Relaxed structures: amorphous SiO2/HfO2 with an oxide layer of 50% Gd and 50% Mg

Each slab has the added oxide between SiO2 below and HfO2 above. Learned potentials melted, quenched and relaxed it. DFT then relaxed only its middle, for up to 12 steps.

A slab (Gd4Hf24Mg4O106Si24), relaxed in r2SCAN:
162
Lattice="10.5 0 0 0 10.5 0 0 0 29" pbc="T T F"
O 5.676 0.878 5.29
O 5.989 3.707 5.422
O 4.788 8.552 5.506
O 7.83 5.786 5.698
O 5.156 6.067 6.053
O -0.001 6.681 6.145
Si 5.198 10.013 6.109
Si 5.959 2.256 6.172
Si 6.423 5.077 6.198
O 2.629 6.923 6.185
Si 4.192 7.309 6.412
O 8.448 8.192 6.546
O 2.158 2.069 6.567
O 1.403 4.589 6.562
Si 8.938 6.659 6.553
O 8.978 0.225 6.781
O 7.445 2.252 6.796
O 3.774 10.405 6.778
Si 1.363 6.176 6.885
O 10.113 2.678 7.088
O 6.44 9.789 7.13
Si 1.163 3.161 7.248
O 4.737 2.256 7.272
Si 8.029 9.513 7.338
Si 3.377 1.341 7.362
Si 8.837 1.728 7.393
O 6.666 4.734 7.792
O 4.245 7.67 8.01
O 8.926 6.031 8.063
O 1.363 6.406 8.513
O 6.693 7.176 8.633
Si 7.486 5.762 8.747
O 1.645 3.34 8.804
O 2.813 1.052 8.86
O 8.263 9.516 8.949
O 8.643 1.626 9
Si 5.213 7.354 9.25
Si 2.497 2.383 9.809
Si 8.442 0.298 9.939
O 4.763 5.848 9.879
Si 1.065 6.916 10.008
O 7.91 5.324 10.225
O 3.604 3.385 10.44
O 9.993 7.08 10.383
O 5.178 8.444 10.399
O 1.81 8.32 10.48
O 9.928 0.088 10.616
O 7.29 0.395 11.037
O 1.708 1.588 10.989
Si 4.577 4.632 10.972
O 1.62 5.752 11.01
Si 8.867 6.214 11.178
Si 0.499 0.741 11.58
O 5.888 4.003 11.556
O 7.828 7.3 11.881
Si 2.229 8.871 11.967
Gd 5.701 9.722 11.974
O 9.488 5.297 12.324
O 3.824 5.392 12.311
O 3.495 9.744 12.286
Si 2.315 5.949 12.443
O 0.934 9.884 12.548
O 10.323 1.82 12.559
O 2.148 7.52 12.913
Mg 6.856 3.821 13.112
Si 7.495 7.193 13.476
O 1.578 5.156 13.664
O 6.221 8.163 13.716
Si 9.409 1.786 13.852
Mg 9.901 9.139 13.864
O 8.645 0.298 13.964
O 8.522 3.121 13.969
O 7.096 5.687 14.064
O 8.945 7.471 14.207
O 5.408 0.44 14.348
O 2.278 2.575 14.31
Gd 9.55 5.17 14.425
O 5.683 3.293 14.586
Si 2.012 4.064 14.854
O 10.275 1.568 15.235
Si 5.511 1.812 15.202
Mg 5.615 9.188 15.283
Gd 1.955 0.803 15.394
Gd 5.211 5.676 15.472
O 0.613 4.173 15.681
O 3.344 4.542 15.692
O 0 9.488 15.75
O 4.131 7.887 15.891
Hf 8.611 0.356 16.046
O 7.432 9.22 16.073
O 6.903 1.651 16.199
O 4.25 1.776 16.259
O 6.194 6.709 17.237
O 1.86 1.873 17.308
Mg 0.245 3.189 17.363
O 8.793 4.51 17.395
O 2.13 9.834 17.419
O 9.087 1.931 17.48
O 5.533 4.122 17.459
Hf 3.564 3.206 17.588
Hf 0.256 8.732 17.601
Hf 7.372 3.111 17.687
Hf 3.6 8.403 17.694
O 5.408 9.483 17.669
O 8.993 9.897 17.833
O 1.899 4.27 17.898
O 9.266 7.354 17.902
Hf 7.329 8.356 17.936
O 1.66 7.321 17.966
O 3.968 6.862 18.916
Hf 2.016 0.688 19.044
O 3.882 1.705 18.978
Hf 5.634 5.678 18.99
Hf 8.895 5.704 19.034
Hf 5.457 0.365 19.146
O 7.094 1.659 19.06
Hf 2.135 5.708 19.121
Hf 9.14 0.818 19.223
O 0.339 1.8 19.407
O 7.29 4.336 19.486
O 3.856 4.434 19.504
O 7.23 6.905 19.46
O 0.366 9.714 19.462
O 0.203 5.017 19.592
O 7.162 9.637 19.585
O 3.689 9.704 19.569
O 2.011 0.376 21.197
O 5.51 0.379 21.197
O 9.003 0.38 21.198
O 2.012 5.625 21.196
O 5.509 5.629 21.196
O 9.003 5.63 21.197
O 2.015 3.1 21.388
O 5.515 3.102 21.393
O 9.015 3.104 21.394
O 2.016 8.35 21.389
O 5.516 8.353 21.394
O 9.014 8.354 21.394
Hf 0.265 4.216 21.68
Hf 3.765 4.217 21.68
Hf 7.264 4.22 21.683
Hf 0.266 9.466 21.681
Hf 3.766 9.467 21.682
Hf 7.264 9.47 21.685
Hf 2.015 1.63 22.78
Hf 5.515 1.632 22.783
Hf 9.014 1.633 22.783
Hf 2.015 6.88 22.779
Hf 5.515 6.88 22.782
Hf 9.014 6.883 22.782
O 0.262 5.587 23.148
O 0.262 0.337 23.15
O 3.765 0.337 23.153
O 7.26 0.34 23.157
O 0.268 2.778 23.207
O 3.763 2.779 23.207
O 7.266 2.782 23.209
O 3.765 5.586 23.152
O 7.26 5.59 23.155
O 0.267 8.028 23.206
O 3.764 8.028 23.208
O 7.266 8.031 23.209

A slab (Gd4Hf24Mg4O106Si24), relaxed in r2SCAN:
162
Lattice="10.5 0 0 0 10.5 0 0 0 29" pbc="T T F"
O 1.223 1.496 5.497
O 0.797 4.043 5.489
O 8.543 4.627 5.465
O 10.306 6.548 5.487
O 5.775 4.204 5.726
O 3.434 2.932 5.781
O 0.224 9.252 5.825
Si 10.056 5 5.97
Si 1.808 2.898 6.105
Si 1.114 0.074 6.278
Si 7.151 4.893 6.289
O 6.842 6.506 6.322
O 2.092 7.518 6.318
O 2.669 10.062 6.331
Si 0.482 7.724 6.37
O 4.549 8.046 6.627
Si 4.738 3.371 6.684
Si 3.081 8.616 6.965
Si 5.918 7.465 7.258
O 5.706 2.26 7.454
O 0.391 0.531 7.646
O 10.038 4.964 7.601
O 1.788 3.089 7.743
O 7.397 4.171 7.736
O 6.677 8.809 7.74
O 8.363 1.619 7.831
O 4.088 4.281 7.88
O 0.072 7.45 7.945
Si 7.131 2.637 8.221
Si 9.507 0.617 8.453
O 2.691 8.867 8.531
Si 2.647 4.184 8.615
O 1.87 5.605 8.605
Si 0.286 5.98 8.626
O 5.611 6.534 8.551
O 8.942 9.605 8.558
Si 7.537 9.067 9.086
O 7.12 2.697 9.812
O 7.626 7.601 9.835
O 9.997 1.105 9.918
Si 6.388 6.56 10.01
O 2.726 3.643 10.133
O 10.267 6.165 10.118
Si 2.674 9.043 10.147
O 6.696 10.076 10.054
O 4.082 9.728 10.53
O 6.861 5.1 10.617
O 9.362 3.887 10.688
O 1.375 9.856 10.709
Si 7.777 3.74 10.854
O 2.741 7.582 10.889
O 5.104 1.52 11.029
Si 5.428 10.47 11.001
O 5.371 7.129 11.12
Si 0.091 0.268 11.215
Si 10.079 5.194 11.389
Si 2.477 4.189 11.64
O 3.709 5.281 11.809
Si 3.921 6.931 11.81
O 1.045 4.778 11.944
O 9.295 10.171 11.952
Gd 5.168 3.248 12.153
O 0.506 1.43 12.345
O 7.446 3.039 12.279
O 2.967 3.037 12.641
O 9.193 5.685 12.58
O 5.766 10.088 12.597
Mg 8.882 1.47 12.697
O 3.902 7.468 13.3
O 3.34 10.39 13.808
Si 4.905 0.222 13.855
O 5.173 1.857 13.938
Gd 1.914 1.616 13.977
Mg 9.427 6.661 14.139
O 0.16 8.11 14.347
O 8.72 2.131 14.489
O 7.474 7.177 14.595
Gd 2.557 8.059 14.813
Mg 9.903 3.474 15.126
Mg 7.141 8.985 15.088
O 5.933 4.82 15.199
O 5.589 10.161 15.242
Gd 6.841 2.474 15.338
O 1.339 3.35 15.264
O 1.767 6.123 15.29
O 8.627 5.066 15.427
Si 7.163 5.843 15.423
Si 10.352 9.268 15.396
O 8.856 9.883 15.428
O 1.185 10.239 15.387
Hf 1.852 4.751 16.624
O 3.673 3.602 16.922
O 3.384 8.862 16.927
O 9.875 3.293 17.043
O 10.469 8.695 16.967
O 6.955 1.023 17.147
O 6.99 6.226 17.067
O 6.922 8.946 17.127
O 3.426 0.888 17.208
O 3.564 6.107 17.23
O 6.976 3.675 17.273
O 0.021 5.83 17.409
Hf 5.132 10.133 17.41
O 10.416 0.706 17.474
Hf 5.153 4.842 17.49
Hf 1.734 10.212 17.521
Hf 8.642 10.166 17.592
Hf 8.754 4.805 17.69
O 1.641 3.422 18.489
Hf 3.383 2.368 18.637
Hf 10.436 2.312 18.712
Hf 0.051 7.376 18.709
Hf 3.388 7.482 18.68
Hf 6.934 7.589 18.725
Hf 6.925 2.306 18.805
O 1.683 8.714 18.843
O 5.134 8.677 18.838
O 8.738 8.664 18.889
O 5.138 3.446 18.973
O 5.239 0.883 19.094
O 5.317 6.161 19.124
O 8.566 0.924 19.187
O 1.758 0.968 19.177
O 8.685 3.463 19.195
O 8.636 6.215 19.178
O 1.753 6.276 19.24
O 3.449 2.085 20.82
O 6.954 2.085 20.82
O 10.442 2.089 20.825
O 3.458 7.34 20.826
O 6.953 7.338 20.829
O 10.452 7.341 20.834
O 3.453 4.812 21.011
O 6.952 4.811 21.02
O 10.449 4.815 21.023
O 3.448 10.06 21.019
O 6.952 10.057 21.021
O 10.447 10.06 21.026
Hf 1.698 0.677 21.309
Hf 5.201 0.674 21.303
Hf 8.698 0.677 21.309
Hf 1.703 5.931 21.31
Hf 5.202 5.929 21.308
Hf 8.7 5.93 21.316
Hf 3.45 3.342 22.402
Hf 6.949 3.338 22.406
Hf 10.448 3.342 22.41
Hf 3.451 8.591 22.413
Hf 6.95 8.59 22.416
Hf 10.449 8.593 22.419
O 1.698 2.05 22.776
O 5.201 2.046 22.772
O 8.696 2.047 22.783
O 1.703 4.49 22.832
O 5.197 4.488 22.832
O 8.698 4.489 22.84
O 1.708 7.299 22.784
O 5.201 7.296 22.785
O 8.699 7.298 22.791
O 1.699 9.742 22.84
O 5.2 9.74 22.836
O 8.698 9.741 22.844

A slab (Gd4Hf24Mg4O106Si24), relaxed in r2SCAN:
162
Lattice="10.5 0 0 0 10.5 0 0 0 29" pbc="T T F"
O 4.267 8.167 5.445
O 5.078 5.465 5.498
O 4.216 2.88 5.573
O 3.462 0.288 5.688
O 9.48 2.924 5.885
O 6.843 3.628 5.937
O 1.594 2.156 5.967
Si 5.203 6.975 6.124
O 1.657 8.867 6.084
Si 3.172 1.799 6.244
Si 5.261 3.991 6.198
O 6.788 7.422 6.226
Si 3.259 9.254 6.195
O 10.28 0.239 6.32
O 8.656 5.58 6.408
Si 0.085 1.847 6.516
Si 8.335 3.964 6.512
O 9.494 8.159 6.456
Si 0.212 9.227 6.807
Si 8.275 7.118 6.888
O 4.516 6.729 7.564
O 4.916 3.97 7.811
O 3.715 9.208 7.766
O 3.427 1.845 7.855
O 0.013 2.103 8.118
O 8.313 3.641 8.092
O 0.502 9.185 8.426
O 8.092 7.309 8.508
Si 3.869 7.798 8.563
Si 4.4 2.756 8.784
Si 9.313 2.744 8.986
O 2.362 7.375 8.991
O 5.733 1.923 9.179
O 0.136 6.42 9.324
Si 0.916 7.874 9.334
O 8.343 1.595 9.669
O 4.593 8.368 9.921
O 3.616 3.484 9.993
O 10.085 3.672 10.044
Si 8.044 6.956 10.08
Si 6.826 1.362 10.239
Si 10.372 5.238 10.481
O 6.444 10.276 10.477
O 8.675 5.543 10.587
O 8.892 8.216 10.712
O 6.627 6.986 10.844
O 0.932 8.403 10.855
Si 5.12 9.459 11.008
O 1.423 4.771 11.101
Si 2.718 3.748 11.321
O 4.065 0.128 11.466
O 6.691 2.149 11.644
Si 10.127 7.966 11.695
O 2.394 2.234 11.85
O 10.371 6.373 12.044
Si 2.92 0.812 12.414
O 5.468 8.631 12.398
O 1.648 10.331 12.442
O 3.405 4.58 12.518
Si 6.466 7.308 12.454
O 10.166 8.928 13.018
Mg 1.682 5.789 13.066
O 7.888 7.751 13.132
Si 7.069 2.261 13.231
O 6.06 5.98 13.266
O 8.182 3.359 13.513
O 1.974 7.761 13.525
Si 1.25 9.193 13.508
Gd 8.763 5.42 13.604
Mg 8.425 9.605 13.74
O 7.331 0.71 13.777
O 3.343 0.888 13.988
O 5.717 2.642 14.1
O 0.262 4.883 14.223
Gd 4.642 4.655 14.338
O 2.622 5.543 14.891
Gd 5.349 0.597 14.99
O 1.269 9.751 15.008
O 6.53 8.466 15.343
Mg 2.569 7.52 15.407
O 0.459 2.405 15.526
O 8.566 6.437 15.629
O 8.939 9.2 15.614
Hf 1.826 1.038 15.732
Hf 1.41 4.199 15.702
O 4.066 9.21 15.659
O 3.095 2.77 15.767
O 4.643 6.564 15.752
Si 8.01 7.921 15.866
Si 5.122 8.058 16.024
O 5.312 1.061 17.17
O 0.127 4.615 17.226
O 0.289 0.546 17.274
Gd 9.357 2.554 17.403
O 5.183 4.357 17.394
O 2.543 7.452 17.38
O 8.064 0.713 17.488
O 2.792 0.842 17.509
O 8.024 4.43 17.532
O 7.831 7.87 17.51
O 2.665 4.453 17.577
O 10.374 7.818 17.577
O 5.134 8.032 17.652
Hf 4.042 2.673 17.762
Hf 9.279 6.077 17.85
Hf 9.399 9.628 17.797
Hf 4.05 6.053 17.89
Mg 4.112 9.83 18.004
Hf 6.734 0.945 18.998
O 0.38 2.577 19.005
Hf 6.697 4.337 19.01
Hf 1.4 7.823 19.019
Hf 1.439 0.759 19.07
Hf 1.367 4.348 19.113
O 5.545 2.614 19.18
O 5.582 6.135 19.211
Hf 6.599 8.007 19.167
O 0.268 6.04 19.306
O 0.277 9.607 19.322
O 5.628 9.783 19.286
O 2.87 2.611 19.462
O 8.054 2.604 19.472
O 2.839 6.104 19.543
O 8.087 6.151 19.494
O 2.777 9.544 19.45
O 8.137 9.521 19.48
O 6.938 0.849 21.148
O 1.688 0.852 21.148
O 1.688 4.35 21.149
O 6.936 4.351 21.149
O 6.938 7.847 21.147
O 1.688 7.851 21.147
O 9.468 0.848 21.347
O 4.216 0.851 21.349
O 9.466 4.345 21.349
O 4.216 4.354 21.348
O 9.466 7.848 21.345
O 4.217 7.851 21.346
Hf 3.105 2.602 21.632
Hf 8.355 2.596 21.633
Hf 3.105 6.103 21.633
Hf 8.355 6.098 21.632
Hf 3.105 9.6 21.632
Hf 8.356 9.599 21.632
Hf 0.444 0.846 22.735
Hf 5.691 0.849 22.735
Hf 0.442 4.346 22.735
Hf 5.69 4.351 22.736
Hf 0.441 7.847 22.734
Hf 5.693 7.849 22.734
O 1.739 2.598 23.105
O 6.986 2.599 23.104
O 1.739 6.101 23.106
O 6.99 6.102 23.107
O 1.739 9.598 23.105
O 6.988 9.602 23.104
O 4.545 2.603 23.16
O 9.798 2.596 23.16
O 4.548 6.103 23.159
O 9.799 6.097 23.157
O 4.547 9.599 23.159
O 9.798 9.597 23.159

A slab (Gd4Hf24Mg4O106Si24), relaxed in r2SCAN:
162
Lattice="10.5 0 0 0 10.5 0 0 0 29" pbc="T T F"
O 6.141 0.869 5.405
O 4.824 8.987 5.526
O 6.362 3.542 5.631
O 5.346 5.989 5.583
O 8.602 1.873 5.692
O 3.577 0.885 6.025
Si 7.016 2.098 6.032
Si 4.957 0.007 6.133
O 0.947 1.643 6.166
O 10.083 3.88 6.155
O 9.335 6.486 6.216
Si 5.143 7.518 6.193
O 1.465 5.712 6.259
Si 9.977 2.309 6.501
Si 5.979 4.816 6.561
Si 10.425 5.354 6.711
O 6.708 7.78 6.673
Si 2.174 0.802 6.846
O 1.809 9.721 6.817
Si 7.979 6.825 7.091
O 3.753 7.246 7.056
O 7.331 5.355 7.28
Si 2.366 6.455 7.41
O 6.782 2.084 7.644
O 5.356 10.391 7.731
O 5.014 4.557 7.842
O 9.706 1.882 8.047
O 1.222 7.476 7.955
Si 1.21 9.049 8.165
O 10.347 5.186 8.326
O 2.41 1.189 8.442
O 8.545 7.534 8.411
O 10.334 9.829 8.44
Si 6.513 0.741 8.502
O 2.702 5.34 8.537
O 7.905 10.429 8.52
Si 9.359 0.531 8.881
Si 4.13 4.897 9.158
O 2.054 9.176 9.568
O 3.65 3.376 9.665
Si 2.713 2.049 9.758
Si 9.968 4.891 9.864
O 6.056 1.348 9.951
O 9.346 3.411 10.068
Si 8.832 7.516 10.073
O 4.696 5.915 10.232
O 1.268 2.29 10.365
O 8.864 5.911 10.394
O 9.539 0.886 10.469
O 10.405 7.974 10.511
O 3.587 1.099 10.792
Si 10.225 2.303 10.85
O 0.769 4.888 10.885
Si 1.44 8.373 10.878
O 7.756 8.208 10.981
O 2.428 7.064 11.127
Si 5.1 1.64 11.221
Si 3.975 6.72 11.489
O 4.774 8.065 11.811
O 4.941 3.114 11.905
Mg 3.754 9.761 12.038
O 1.759 9.369 12.116
O 5.432 0.564 12.356
O 10.404 2.856 12.377
Si 0.868 4.207 12.356
Mg 6.66 7.915 12.535
O 4.123 5.594 12.682
O 2.381 3.737 12.831
Si 4.015 3.992 12.942
O 0.325 5.206 13.485
O 7.032 9.299 13.993
O 3.842 9.785 14.039
Hf 5.617 0.098 14.3
O 6.235 6.893 14.267
O 4.507 3.614 14.441
O 1.087 7.571 14.365
Gd 1.634 9.632 14.382
Si 10.441 6.483 14.494
O 8.972 7.141 14.477
O 7.048 1.775 14.598
O 1.629 1.698 14.926
O 10.225 0.041 15.308
Mg 5.017 5.989 15.514
Hf 7.399 7.909 15.463
Gd 1.62 3.913 15.66
Hf 8.523 0.972 15.763
O 0.004 5.559 15.843
Hf 5.837 2.897 15.857
O 5.013 0.934 16.021
O 3.215 5.367 16.222
Si 0.845 1.15 16.269
O 6.429 4.714 16.282
O 7.359 10.01 16.478
O 9.995 2.061 16.662
O 5.929 7.346 16.874
O 1.704 10.372 16.958
O 7.462 2.096 17.213
O 1.856 2.313 17.271
Mg 3.373 1.051 17.425
O 8.464 7.268 17.384
O 4.847 2.621 17.65
O 1.358 7.272 17.579
Hf 10.176 6.121 17.765
Hf 6.154 0.538 17.996
O 1.077 4.664 18.028
Hf 6.912 5.736 17.998
Hf 2.804 5.877 18.136
O 8.78 4.676 18.163
O 4.401 10.131 18.267
O 4.852 5.57 18.425
O 9.893 9.74 18.833
Gd 1.392 8.987 18.945
Gd 5.069 8.164 18.973
Hf 8.282 2.933 19.062
O 6.869 9.589 19.092
Hf 1.5 2.992 19.182
Hf 8.509 8.481 19.201
Hf 4.799 3.642 19.341
O 6.724 4.237 19.383
O 2.955 4.419 19.542
O 3.079 7.339 19.55
O 6.649 1.727 19.622
O 3.116 1.854 19.621
O 10.134 2.234 19.595
O 6.89 7.003 19.627
O 10.07 7.075 19.598
O 1.405 3.061 21.279
O 4.898 3.063 21.277
O 8.406 3.06 21.276
O 1.403 8.31 21.274
O 4.898 8.312 21.274
O 8.406 8.31 21.271
O 1.408 0.534 21.469
O 4.906 0.537 21.468
O 8.408 0.535 21.47
O 1.409 5.782 21.47
O 4.906 5.786 21.469
O 8.408 5.784 21.464
Hf 3.156 1.655 21.762
Hf 6.658 1.652 21.76
Hf 10.158 1.652 21.762
Hf 3.156 6.903 21.76
Hf 6.659 6.902 21.755
Hf 10.159 6.901 21.757
Hf 1.408 4.317 22.863
Hf 4.906 4.32 22.86
Hf 8.409 4.318 22.857
Hf 1.407 9.565 22.859
Hf 4.906 9.569 22.858
Hf 8.408 9.565 22.857
O 3.156 3.027 23.233
O 6.656 3.028 23.228
O 10.157 3.025 23.232
O 3.154 8.277 23.23
O 6.657 8.276 23.223
O 10.156 8.274 23.226
O 3.158 0.218 23.288
O 6.657 0.216 23.287
O 10.158 0.215 23.288
O 3.159 5.469 23.29
O 6.66 5.468 23.284
O 10.156 5.467 23.286

A slab (Gd4Hf24Mg4O106Si24), relaxed in r2SCAN:
162
Lattice="10.5 0 0 0 10.5 0 0 0 29" pbc="T T F"
O 1.266 4.502 5.393
O 0.423 7.21 5.502
O 9.204 5.132 5.57
O 2.024 1.841 5.719
O 6.231 4.824 5.758
O 7.524 7.031 5.827
O 1.295 9.807 5.787
O 9.134 9.117 5.941
O 6.347 9.361 5.908
Si 0.225 5.643 5.958
O 3.734 3.728 6.102
Si 2.143 3.384 6.222
Si 7.704 5.474 6.165
Si 0.193 8.676 6.227
O 3.873 10.435 6.31
Si 7.675 8.526 6.388
Si 2.305 0.413 6.452
Si 4.957 4.532 6.787
Si 5.14 9.681 6.983
O 4.251 5.845 7.425
O 0.579 5.734 7.552
O 7.866 5.01 7.713
O 4.654 8.32 7.723
O 1.551 3.405 7.764
O 0.396 8.59 7.818
O 2.048 0.667 8.036
O 5.615 3.677 8.004
O 7.579 8.41 8.014
O 5.914 10.472 8.185
O 7.849 2.363 8.453
Si 7.139 3.821 8.533
Si 4.088 7.032 8.512
Si 1.022 4.642 8.676
O 10.255 1.248 8.87
O 2.556 7.418 8.863
Si 7.001 9.549 9.008
Si 1.189 8.236 9.166
Si 1.192 0.727 9.353
Si 8.768 1.464 9.409
O 8.254 10.474 9.398
O 10.456 3.942 9.742
O 2.168 4.63 9.925
O 4.819 6.689 9.886
O 7.033 4.443 10.001
O 1.305 9.695 9.964
O 0.323 7.25 10.127
O 1.668 1.871 10.393
O 6.532 9.008 10.432
Si 1.272 3.455 10.73
O 8.797 2.07 10.937
O 8.872 5.875 11.25
Si 7.437 5.149 11.373
Si 10.128 6.838 11.538
Si 4.866 6.875 11.499
O 6.288 1.586 11.692
O 6.426 6.354 11.852
Mg 7.457 8.376 12.036
O 3.668 5.916 12.118
Si 7.582 2.334 12.158
O 4.768 8.296 12.173
O 1.008 3.305 12.312
O 9.543 8.133 12.33
Gd 5.023 10.462 12.317
Mg 10.163 1.876 12.385
O 7.395 3.934 12.403
O 0.758 5.998 12.421
O 3.385 1.374 12.757
Si 2.327 6.371 12.937
O 2.232 7.957 13.057
O 6.985 9.748 13.341
O 8.51 1.892 13.373
O 0.388 0.735 13.73
Gd 0.593 8.994 13.85
Hf 2.163 1.728 14.122
O 2.38 5.419 14.296
O 8.979 5.135 14.428
O 2.455 10.283 14.771
O 6.273 4.918 14.909
Hf 0.365 4.979 14.904
Si 6.816 9.81 14.948
O 5.097 10.003 15.007
Mg 9.315 1.69 15.112
O 0.614 3.027 15.149
O 0.465 7.25 15.235
Si 7.777 4.723 15.448
O 3.536 2.642 15.488
O 7.364 8.383 15.523
Gd 4.299 4.849 15.599
O 7.62 0.492 15.718
Si 3.637 9.695 15.708
O 8.08 3.189 15.935
O 3.303 8.167 16.127
O 7.987 5.605 16.849
O 0.081 5.21 16.897
O 3.316 0.133 17.061
O 9.545 1.234 17.241
Hf 0.713 7.218 17.158
O 5.577 6.276 17.332
Hf 7.322 7.584 17.313
Hf 4.043 2.079 17.362
O 2.549 6.035 17.366
O 5.549 8.764 17.398
O 5.817 1.098 17.456
Hf 7.649 1.925 17.461
O 5.082 3.752 17.537
O 9.367 7.77 17.641
Mg 0.554 2.266 17.932
Hf 4.054 7.46 17.894
O 2.416 3.025 18.064
O 1.234 8.916 18.124
Hf 9.254 5.091 18.613
O 7.682 3.675 18.655
Gd 9.482 9.874 18.735
Hf 1.982 4.795 18.911
Hf 6.018 4.944 18.855
O 7.471 8.937 18.855
Hf 5.841 10.113 18.879
O 0.18 3.771 19.037
Hf 2.456 10.226 18.953
O 0.782 0.847 19.313
O 7.581 0.93 19.293
O 4.051 1.082 19.338
O 7.554 6.226 19.3
O 0.553 6.273 19.257
O 3.961 8.89 19.292
O 4.093 5.915 19.375
O 2.334 5.021 20.966
O 5.837 5.013 20.969
O 9.334 5.016 20.966
O 2.329 10.267 20.966
O 5.835 10.264 20.971
O 9.325 10.267 20.969
O 2.334 2.291 21.168
O 5.834 2.288 21.174
O 9.332 2.292 21.17
O 2.332 7.544 21.152
O 5.831 7.537 21.16
O 9.329 7.541 21.156
Hf 0.58 6.426 21.444
Hf 4.08 6.424 21.45
Hf 7.581 6.422 21.45
Hf 0.581 1.177 21.455
Hf 4.082 1.177 21.462
Hf 7.583 1.174 21.463
Hf 2.33 9.007 22.545
Hf 5.832 9.005 22.55
Hf 9.33 9.006 22.548
Hf 2.334 3.763 22.552
Hf 5.836 3.759 22.556
Hf 9.336 3.762 22.554
O 7.586 5.05 22.924
O 0.583 5.052 22.917
O 4.081 5.051 22.922
O 0.577 10.296 22.92
O 4.077 10.295 22.924
O 7.579 10.294 22.93
O 0.585 2.611 22.983
O 4.083 2.611 22.988
O 7.585 2.609 22.991
O 0.582 7.856 22.972
O 4.078 7.855 22.976
O 7.581 7.853 22.976

A slab (Gd4Hf24Mg4O106Si24), relaxed in r2SCAN:
162
Lattice="10.5 0 0 0 10.5 0 0 0 29" pbc="T T F"
O 4.432 2.27 5.342
O 1.666 3.479 5.459
O 6.175 0.134 5.628
O 9.395 3.806 5.687
O 7.003 2.709 5.76
O 8.606 9.774 6.011
Si 5.783 1.675 6.069
Si 3.135 2.977 6.075
O 7.207 5.324 6.302
O 6.801 7.912 6.284
O 0.163 8.031 6.334
Si 0.353 3.848 6.411
Si 7.929 3.869 6.413
Si 7.053 9.508 6.454
O 0.58 0.2 6.568
O 3.737 4.37 6.641
O 2.503 6.864 6.787
Si 10.016 9.482 6.751
O 0.433 5.36 7.027
O 2.725 1.775 7.081
Si 6.63 6.561 7.189
Si 0.928 6.899 7.24
Si 3.577 5.791 7.386
O 5.041 6.431 7.478
Si 1.262 1.297 7.571
O 0.365 2.667 7.557
O 5.627 1.62 7.704
O 8.175 3.65 8
O 6.676 9.743 8.027
O 9.646 9.429 8.319
O 7.392 6.573 8.634
Si 6.426 0.661 8.762
O 2.892 5.455 8.818
O 0.65 7.372 8.796
O 1.536 0.612 8.999
O 7.923 1.244 9.024
Si 8.354 2.777 9.321
O 9.845 2.67 9.947
Si 9.431 9.629 9.919
O 5.658 0.325 10.101
Si 7.916 6.956 10.09
Si 2.914 5.675 10.373
Si 0.432 6.751 10.398
O 8.278 8.535 10.371
Si 1.578 0.057 10.536
O 9.341 6.274 10.472
O 0.438 9.371 10.474
O 7.455 3.374 10.552
O 1.317 5.417 10.619
O 9.079 0.363 10.946
O 3.438 7.098 10.891
O 3.704 4.481 11.131
O 6.707 6.538 11.117
O 2.909 10.007 11.157
Si 9.956 1.711 11.261
Gd 4.854 9.227 11.365
O 0.977 1.263 11.502
O 0.71 7.411 11.922
Si 7.767 3.251 12.149
O 9.203 2.528 12.447
Si 3.801 4.523 12.723
O 7.851 4.782 12.71
Si 6.695 5.936 12.66
Mg 2.714 7.397 12.707
O 6.583 2.438 12.868
O 5.285 5.204 13.111
O 6.158 10.242 13.068
O 3.589 2.998 13.201
Gd 9.474 7.628 13.3
O 4.387 8.153 13.33
O 7.206 7.196 13.536
O 2.778 5.472 13.573
Si 6.351 1.144 13.829
Mg 5.998 8.671 14.236
Si 3.581 2.206 14.606
O 9.55 9.277 14.567
O 4.993 1.449 14.715
O 2.343 1.176 14.816
O 7.578 1.059 14.877
O 10.076 6.228 14.87
O 6.957 5.066 15.322
Gd 1.487 5.177 15.572
Gd 4.872 5.441 15.624
O 3.404 3.413 15.726
O 10.174 3.716 15.836
Hf 8.719 5.16 15.931
Hf 8.654 10.302 15.897
O 6.978 8.925 15.993
Si 1.622 0.404 16.061
O 3.112 6.662 16.115
O 0.034 0.801 16.239
O 2.059 9.363 16.205
O 2.133 1.208 17.447
O 5.024 4.248 17.514
O 8.54 6.534 17.5
O 5.338 6.896 17.506
O 8.391 1.388 17.552
Hf 10.103 2.73 17.559
O 1.555 3.788 17.62
O 8.383 3.914 17.575
O 1.108 6.457 17.555
Hf 2.695 7.934 17.61
O 5.071 1.648 17.723
Hf 7.007 7.977 17.759
Hf 3.453 2.923 17.883
O 8.886 9.217 17.858
Mg 6.697 2.842 18.049
Mg 10.169 7.721 18.116
O 3.59 9.56 18.643
O 1.106 8.904 18.654
O 6.606 9.561 18.925
Hf 8.396 0.237 19.148
Hf 5.066 5.526 19.113
Hf 1.735 0.143 19.177
Hf 5.042 0.326 19.161
Hf 1.427 5.235 19.164
Hf 8.465 5.244 19.237
O 10.197 4.038 19.251
O 10.36 1.14 19.389
O 3.326 4.279 19.374
O 3.182 6.795 19.418
O 6.695 4.314 19.453
O 6.89 6.829 19.615
O 3.3 1.52 19.666
O 6.838 1.48 19.685
O 10.194 6.593 19.715
O 1.542 0.294 21.27
O 5.043 0.298 21.27
O 8.549 0.294 21.271
O 1.54 5.544 21.271
O 5.04 5.547 21.269
O 8.549 5.545 21.271
O 1.541 2.822 21.467
O 5.038 2.825 21.463
O 8.539 2.822 21.468
O 1.538 8.072 21.47
O 5.037 8.074 21.467
O 8.535 8.071 21.469
Hf 3.289 1.711 21.754
Hf 6.787 1.712 21.755
Hf 10.29 1.709 21.754
Hf 3.287 6.961 21.756
Hf 6.786 6.961 21.757
Hf 10.287 6.959 21.757
Hf 1.541 4.296 22.855
Hf 5.038 4.296 22.854
Hf 8.542 4.296 22.855
Hf 1.539 9.546 22.856
Hf 5.038 9.547 22.855
Hf 8.539 9.545 22.856
O 3.288 0.341 23.227
O 6.79 0.341 23.225
O 10.29 0.339 23.228
O 3.288 5.592 23.228
O 6.79 5.59 23.226
O 10.291 5.59 23.23
O 10.29 3.15 23.278
O 3.291 3.15 23.28
O 6.787 3.151 23.28
O 3.289 8.401 23.281
O 6.784 8.4 23.283
O 10.286 8.399 23.28
